Relaxed structures from a DFT study of a vacancy of O at the 180° domain wall on (010) in polar orthorhombic (Pca21) HfO2

They can include metastable forms and reference structures, such as a clean host or a free molecule. Learned potentials proposed many of the starting structures, and made any amorphous part.

The defect with the wall at one place (Hf56O111, charge +2), relaxed in r2SCAN+rVV10:
167
Lattice="5.0433 5.2312 0 -5.0433 5.2312 0 -0.0003 0.0004 35.0607" pbc="T T T"
O 1.185 1.249 0.227
O 1.185 6.481 0.227
O -1.338 6.598 0.229
O 3.705 6.598 0.229
Hf -0.04 2.795 1.149
Hf -2.561 5.048 1.147
Hf 2.482 5.047 1.146
Hf -0.04 8.026 1.149
O 1.834 3.276 2.106
O -0.689 4.561 2.106
O 4.354 4.561 2.106
O 1.834 8.508 2.106
O -0.673 1.944 2.886
O -3.197 5.889 2.885
O 1.847 5.888 2.885
O -0.673 7.176 2.886
Hf -0.017 0.168 3.824
Hf -0.016 5.399 3.824
Hf -2.538 7.661 3.822
Hf 2.505 7.661 3.822
O -1.287 3.845 4.789
O -3.809 3.979 4.79
O 1.234 3.979 4.79
O -1.287 9.076 4.79
O 1.247 1.367 5.216
O -1.276 6.455 5.215
O 3.768 6.456 5.217
O 1.247 6.599 5.216
Hf -0.02 2.774 6.137
Hf -2.542 5.044 6.133
Hf 2.502 5.045 6.136
Hf -0.021 8.005 6.137
O 1.821 3.288 7.141
O -0.705 4.526 7.142
O 4.341 4.526 7.142
O 1.82 8.519 7.142
O -0.677 1.924 7.884
O -3.204 5.891 7.88
O 1.843 5.888 7.883
O -0.679 7.151 7.881
Hf 0.002 0.155 8.811
Hf -0.001 5.382 8.813
Hf -2.523 7.647 8.809
Hf 2.522 7.655 8.812
O -1.278 3.829 9.818
O -3.796 3.98 9.811
O 1.244 3.966 9.812
O -1.275 9.057 9.811
O 1.278 1.361 10.241
O -1.248 6.433 10.223
O 3.798 6.434 10.231
O 1.275 6.591 10.227
Hf -0.002 2.756 11.138
Hf -2.523 5.039 11.143
Hf 2.525 5.025 11.115
Hf 0 7.989 11.124
O 1.838 8.511 12.149
O 1.832 3.284 12.177
O -0.694 4.507 12.164
O -0.7 9.733 12.18
O -0.639 1.903 12.906
O -3.181 5.876 12.943
O 1.87 5.875 12.881
O -0.664 7.146 12.874
Hf 0.013 0.126 13.825
Hf 0.061 5.38 13.783
Hf -2.492 7.643 13.825
Hf 2.538 7.616 13.788
O -1.254 3.794 14.805
O -3.775 3.926 14.799
O 1.262 3.961 14.856
O -1.254 9.024 14.887
O -1.188 6.404 15.179
O 3.813 6.391 15.233
O 1.304 6.624 15.244
O -3.717 6.53 15.383
Hf -2.411 4.954 15.996
Hf 0.007 2.727 16.191
Hf 2.504 5.05 16.185
Hf -0.006 7.988 16.18
O 1.742 3.254 17.248
O -0.751 4.472 17.202
O -3.327 3.561 17.287
O 4.221 4.45 17.302
O 1.738 6.021 17.837
O -0.934 7.04 17.795
O -0.73 1.841 17.867
Hf -0.023 5.427 18.884
Hf 2.508 7.733 18.886
Hf 4.888 5.374 18.982
Hf -2.451 7.88 18.951
O -1.237 3.843 19.832
O -3.774 4.107 19.843
O 1.255 1.437 19.912
O 1.284 4.127 19.873
O -1.243 9.116 19.937
O -1.275 6.506 20.245
O 1.239 6.71 20.212
O 3.745 6.483 20.279
Hf 0.015 2.818 21.25
Hf -2.492 5.086 21.243
Hf 2.487 5.128 21.319
Hf 0.027 8.042 21.322
O 1.847 3.294 22.143
O -3.189 3.323 22.182
O -0.67 4.571 22.165
O 4.34 4.587 22.203
O -3.293 5.978 22.844
O -0.741 1.968 22.913
O 1.756 5.96 22.948
O -0.736 7.178 22.943
Hf -0.071 0.211 23.947
Hf -2.591 7.698 23.946
Hf -0.076 5.432 23.97
Hf 2.46 7.708 23.965
O 1.144 3.881 24.814
O -1.378 4.017 24.829
O 3.663 4.015 24.826
O 1.144 9.121 24.817
O 1.183 1.382 25.26
O -1.355 6.511 25.279
O 3.698 6.514 25.275
O 1.172 6.617 25.289
Hf -0.113 2.816 26.255
Hf -2.642 5.072 26.259
Hf 2.405 5.072 26.253
Hf -0.12 8.053 26.253
O -1.991 3.293 27.157
O 3.049 3.294 27.16
O 0.53 4.591 27.155
O 0.53 9.824 27.158
O 0.55 1.955 27.934
O -1.976 5.922 27.942
O 3.069 5.924 27.938
O 0.54 7.193 27.941
Hf -0.114 0.19 28.934
Hf -0.113 5.422 28.931
Hf -2.633 7.687 28.932
Hf 2.407 7.687 28.93
O 1.142 3.87 29.837
O -1.378 4.003 29.838
O 3.665 4.003 29.839
O 1.142 9.102 29.838
O 1.159 1.258 30.273
O 1.16 6.489 30.273
O -1.362 6.614 30.275
O 3.68 6.615 30.272
Hf -0.114 2.804 31.241
Hf -2.635 5.063 31.239
Hf 2.408 5.063 31.24
Hf -0.113 8.035 31.242
O -1.981 3.286 32.17
O 3.062 3.286 32.17
O 0.543 4.577 32.17
O 0.543 9.808 32.171
O 0.557 1.956 32.953
O -1.963 5.902 32.953
O 3.081 5.903 32.952
O 0.557 7.187 32.953
Hf -0.089 0.185 33.917
Hf -0.089 5.416 33.918
Hf -2.611 7.669 33.915
Hf 2.433 7.669 33.916
O -1.311 3.865 34.828
O -3.834 3.984 34.83
O 1.209 3.984 34.83
O -1.311 9.096 34.828
